Relaxed structures: Fd-3m Lu2Ti2O7(110) on Fd-3m Lu2Sn2O7(110)

1 cell of Lu2Ti2O7(110) on 1 of Lu2Sn2O7(110), with [1-10] along [1-10]; the film is strained by +3.0% and +3.0% in the plane and −1.9% along its normal. The learned potential PET-MAD placed the film on the substrate, for up to three pairs of terminations. DFT then relaxed up to 6 Å on each side of the interface, with the rest of the substrate held and the rest of the film rigid, and the same atoms of each slab alone.

The interface (44 Lu, 154 O, 20 Sn and 24 Ti atoms), relaxed in r2SCAN+rVV10:
242
Lattice="7.2409 0 0 0 10.2401 0 0 0 53.76" pbc="T T F"
O 1.722 7.585 7.246
O 5.515 7.587 7.249
Sn 7.239 8.691 7.442
Lu 3.616 8.933 7.555
O 1.474 10.149 7.582
O 5.764 10.148 7.583
O 3.619 0.837 8.593
O 7.24 2.201 9.037
Sn 1.728 1.209 9.109
Sn 5.511 1.209 9.109
O 3.618 5.101 9.097
O 7.238 5.31 9.308
Lu 1.815 6.453 9.254
Lu 5.422 6.455 9.251
O 3.619 7.937 9.344
O 0 8.06 9.315
O 2.063 2.606 10.559
O 5.174 2.607 10.557
O 1.659 0.01 10.739
O 5.583 0.01 10.738
Sn 3.62 3.919 10.786
Lu -0.001 3.9 10.864
Sn 0 9.012 11.057
Lu 3.622 8.85 11.25
O 2.054 5.109 11.297
O 5.184 5.111 11.298
O 1.563 7.726 11.367
O 5.678 7.727 11.368
O 3.62 2.962 12.743
Lu 1.83 1.363 12.809
Lu 5.411 1.359 12.812
O -0.001 2.585 12.786
O 0 9.955 12.83
O 3.619 0.043 12.889
O 7.239 5.459 12.867
Sn 1.794 6.372 12.854
Sn 5.445 6.373 12.855
O 3.619 7.306 12.884
O 2.05 5.12 14.414
O 5.191 5.12 14.414
O 1.571 7.68 14.414
O 5.67 7.68 14.414
Lu 0 3.84 14.653
Sn 3.62 3.84 14.653
Sn 0 8.96 14.653
Lu 3.62 8.96 14.653
O 1.571 0 14.892
O 5.67 0 14.892
O 2.05 2.56 14.892
O 5.191 2.56 14.892
O 3.62 0.338 16.463
Sn 1.81 1.28 16.463
Sn 5.431 1.28 16.463
O 0 2.221 16.463
O 3.62 4.782 16.463
O 0 5.12 16.463
Lu 1.81 6.4 16.463
Lu 5.431 6.4 16.463
O 3.62 7.68 16.463
O 0 8.019 16.463
O 1.571 0 18.034
O 5.67 0 18.034
O 2.05 2.56 18.034
O 5.191 2.56 18.034
Lu 0 3.84 18.273
Sn 3.62 3.84 18.273
Sn 0 8.96 18.273
Lu 3.62 8.96 18.273
O 2.05 5.12 18.513
O 5.191 5.12 18.513
O 1.571 7.68 18.513
O 5.67 7.68 18.513
O 3.621 0.002 20.078
Lu 1.807 1.276 20.077
Lu 5.434 1.279 20.075
O 0.001 2.561 20.073
O 3.623 2.898 20.077
O 0 5.454 20.089
Sn 1.811 6.401 20.081
Sn 5.43 6.401 20.082
O 3.619 7.339 20.072
O 0.003 9.908 20.075
O 1.576 7.688 21.644
O 5.664 7.697 21.63
O 2.058 5.123 21.653
O 5.186 5.127 21.66
Lu 0.002 3.846 21.869
Sn 3.623 3.836 21.883
Sn 0 8.96 21.879
Lu 3.627 8.957 21.874
O 1.56 0.008 22.123
O 5.681 0.009 22.12
O 2.041 2.564 22.104
O 5.207 2.566 22.102
O 3.623 0.325 23.667
Sn 1.825 1.296 23.683
Sn 5.426 1.295 23.68
O 0.006 2.24 23.724
O 3.617 4.745 23.712
O 0.006 5.13 23.684
Lu 1.822 6.393 23.708
Lu 5.413 6.375 23.724
O 3.626 7.663 23.674
O 7.229 7.988 23.676
O 5.668 0.005 25.239
O 2.133 2.632 25.197
O 5.097 2.626 25.183
O 1.561 10.235 25.226
Ti 3.593 3.899 25.449
Lu 0.043 3.875 25.45
Lu 3.625 8.938 25.456
Sn 7.229 8.926 25.463
O 5.114 5.153 25.735
O 1.586 7.645 25.701
O 5.656 7.646 25.735
O 2.12 5.141 25.757
O 3.608 0.055 27.22
Lu 5.321 1.448 27.198
O 7.225 2.561 27.206
O 3.691 3.093 27.183
O 0.004 5.524 27.191
Ti 5.55 6.324 27.195
Ti 1.956 6.459 27.211
O 0.037 9.876 27.236
Lu 1.706 1.166 27.274
O 3.62 7.301 27.26
O 5.057 5.156 28.619
O 1.368 7.653 28.571
O 5.757 7.705 28.629
O 2.121 5.133 28.655
Ti 3.653 3.83 28.915
Lu 0.286 3.882 28.905
Ti 0.015 8.975 28.919
Lu 3.927 8.981 28.916
O 5.739 0.008 29.221
O 1.421 0.052 29.25
O 5 2.508 29.232
O 2.119 2.568 29.172
O 3.62 0.392 30.649
O 7.236 2.221 30.626
O 3.674 4.672 30.642
O 7.218 5.186 30.624
Lu 5.299 6.26 30.642
Lu 1.686 6.565 30.644
O 3.596 7.659 30.617
O 0.069 8.175 30.647
Ti 1.95 1.235 30.652
Ti 5.573 1.348 30.653
O 1.5 0.017 32.075
O 5.729 0.013 32.074
O 2.113 2.583 32.075
O 5.122 2.582 32.075
Ti 3.616 3.859 32.353
Lu 7.236 3.856 32.352
Lu 3.616 8.984 32.354
Ti 7.239 8.98 32.357
O 2.106 5.131 32.633
O 5.121 5.136 32.632
O 1.5 7.703 32.635
O 5.737 7.704 32.636
O 3.618 0.053 34.078
Lu 1.809 1.305 34.08
Lu 5.428 1.297 34.08
O 7.236 2.547 34.079
O 3.618 3.055 34.079
O 7.236 5.607 34.08
Ti 1.805 6.417 34.078
Ti 5.427 6.419 34.077
O 3.615 7.232 34.075
O 7.235 9.79 34.079
O 2.109 5.133 35.522
O 5.12 5.137 35.523
O 1.501 7.702 35.523
O 5.734 7.703 35.523
Ti 3.619 3.86 35.805
Lu 7.236 3.863 35.801
Lu 3.616 8.976 35.8
Ti 7.236 8.979 35.801
O 1.501 0.016 36.08
O 5.727 0.011 36.081
O 2.117 2.584 36.084
O 5.121 2.583 36.083
O 3.616 0.487 37.528
Ti 1.807 1.299 37.525
Ti 5.425 1.297 37.526
O 7.236 2.112 37.523
O 3.615 4.67 37.526
O 7.238 5.173 37.526
Lu 1.807 6.417 37.528
Lu 5.43 6.425 37.528
O 3.616 7.667 37.527
O 7.238 8.175 37.527
O 1.5 0.017 38.971
O 5.729 0.013 38.97
O 2.113 2.583 38.971
O 5.122 2.582 38.971
Ti 3.616 3.859 39.249
Lu 7.236 3.856 39.247
Lu 3.616 8.984 39.249
Ti 7.239 8.98 39.253
O 2.106 5.131 39.529
O 5.121 5.136 39.528
O 1.5 7.703 39.531
O 5.737 7.704 39.532
O 3.645 0.118 40.935
Lu 5.482 1.311 40.877
O 7.216 5.703 40.902
Ti 5.427 6.363 40.944
O 3.594 7.306 40.924
Ti 1.764 6.341 40.963
O 7.156 9.851 40.991
Lu 2 1.588 41.076
O 0.018 2.631 41.094
O 3.67 3.054 41.051
O 1.439 7.76 42.346
O 2.127 5.196 42.417
O 4.985 5.255 42.398
O 5.714 7.786 42.363
Lu 3.511 8.841 42.462
Ti 7.186 8.926 42.568
O 1.617 0.023 42.95
O 5.685 0.108 42.991
Lu 0.038 3.681 43.13
Ti 3.623 4.046 43.093
O 2.158 2.686 43.225
O 5.13 2.838 43.469
Ti 1.766 1.056 44.438
Ti 5.545 1.188 44.44
O 7.191 5.365 44.383
Lu 1.732 6.541 44.416
Lu 5.398 6.541 44.386
O 3.566 7.955 44.364
O 7.212 8.204 44.355
O 0.072 1.966 44.547
O 3.568 5.104 44.592
O 3.644 0.853 44.771
O 5.797 0.056 45.909
O 1.495 10.132 45.857
Lu 3.815 9.227 45.979
Ti 7.235 8.679 46.084
O 5.557 7.774 46.318
O 1.377 7.561 46.394

The strained slab of Fd-3m Lu2Ti2O7(110) alone (24 Lu, 84 O and 24 Ti atoms), relaxed in r2SCAN+rVV10:
132
Lattice="7.2409 0 0 0 10.2401 0 0 0 34.56" pbc="T T F"
O 4.935 2.384 6.742
O 1.918 2.671 6.851
Ti 3.614 3.542 7.04
Lu 0.238 4.137 7.176
O 2.171 5.188 7.233
O 5.156 4.973 7.293
O 0.035 5.928 8.414
O 7.179 0.036 8.524
O 3.714 7.1 8.593
Lu 5.336 1.44 8.731
Ti 5.393 6.167 8.692
Ti 1.947 6.339 8.693
O 3.555 0.277 8.79
Lu 1.761 1.442 8.769
O 7.177 2.847 8.759
O 3.598 3.082 8.772
O 1.53 8.003 9.612
O 5.778 7.81 9.905
Lu 3.674 8.815 9.998
Ti 0 9.184 10
O 2.11 5.272 10.147
O 5.245 5.153 10.198
Ti 3.542 3.811 10.534
Lu 7.057 3.735 10.643
O 5.728 0.079 10.668
O 1.34 0.161 10.698
O 5.066 2.639 10.743
O 2.074 2.671 10.721
Lu 5.658 6.739 12.012
O 3.649 7.742 12.014
O 0.054 8.181 12.045
Ti 5.366 1.215 12.132
O 3.529 4.726 12.12
O 3.587 0.57 12.196
Ti 1.781 1.254 12.155
O 7.21 2.211 12.175
O 0.038 5.245 12.167
Lu 1.896 6.393 12.253
O 1.503 0.014 13.556
O 5.732 0.009 13.555
O 2.116 2.58 13.555
O 5.125 2.579 13.555
Ti 3.619 3.855 13.834
Lu 7.239 3.852 13.832
Ti 0.001 8.976 13.838
Lu 3.618 8.98 13.834
O 2.109 5.127 14.114
O 5.124 5.132 14.113
O 1.503 7.7 14.115
O 5.74 7.7 14.116
O 3.621 0.05 15.559
Lu 1.812 1.302 15.561
Lu 5.43 1.294 15.561
O 7.239 2.543 15.56
O 3.62 3.051 15.56
O 7.239 5.604 15.561
Ti 1.808 6.413 15.559
Ti 5.43 6.415 15.558
O 3.618 7.228 15.555
O 7.238 9.787 15.559
O 2.112 5.129 17.003
O 5.123 5.134 17.004
O 1.504 7.699 17.003
O 5.737 7.7 17.003
Ti 3.621 3.856 17.286
Lu 7.239 3.86 17.282
Lu 3.619 8.972 17.28
Ti 7.239 8.975 17.282
O 1.504 0.012 17.561
O 5.729 0.007 17.562
O 2.119 2.58 17.564
O 5.124 2.58 17.563
O 3.619 0.483 19.009
Ti 1.81 1.296 19.006
Ti 5.428 1.293 19.007
O 7.239 2.108 19.003
O 3.618 4.666 19.007
O 0 5.17 19.007
Lu 1.81 6.414 19.009
Lu 5.433 6.422 19.009
O 3.619 7.664 19.008
O 0 8.171 19.008
O 1.503 0.014 20.452
O 5.732 0.009 20.45
O 2.116 2.58 20.451
O 5.125 2.579 20.451
Ti 3.619 3.855 20.73
Lu 7.239 3.852 20.728
Ti 0.001 8.976 20.734
Lu 3.618 8.98 20.73
O 2.109 5.127 21.01
O 5.124 5.132 21.009
O 1.503 7.7 21.011
O 5.74 7.7 21.012
O 3.648 0.115 22.416
Lu 5.485 1.307 22.357
O 7.219 5.7 22.383
Ti 1.766 6.337 22.443
Ti 5.429 6.36 22.424
O 3.596 7.302 22.405
O 3.673 3.051 22.531
O 7.159 9.847 22.471
Lu 2.003 1.584 22.556
O 0.021 2.627 22.574
O 1.442 7.757 23.827
O 5.717 7.782 23.843
O 2.13 5.192 23.897
O 4.988 5.252 23.879
Lu 3.514 8.837 23.942
Ti 7.189 8.923 24.049
O 1.619 0.019 24.43
O 5.688 0.104 24.472
Lu 0.041 3.677 24.61
Ti 3.626 4.042 24.573
O 2.161 2.682 24.706
O 5.133 2.834 24.949
O 3.569 7.951 25.845
O 7.215 8.201 25.836
Ti 1.769 1.053 25.919
Ti 5.548 1.184 25.921
O 7.194 5.362 25.863
Lu 1.734 6.537 25.897
Lu 5.401 6.537 25.867
O 0.075 1.963 26.027
O 3.571 5.101 26.073
O 3.647 0.85 26.252
O 1.497 10.128 27.337
O 5.8 0.052 27.39
Lu 3.817 9.223 27.46
Ti 7.238 8.675 27.565
O 5.56 7.771 27.799
O 1.379 7.557 27.875
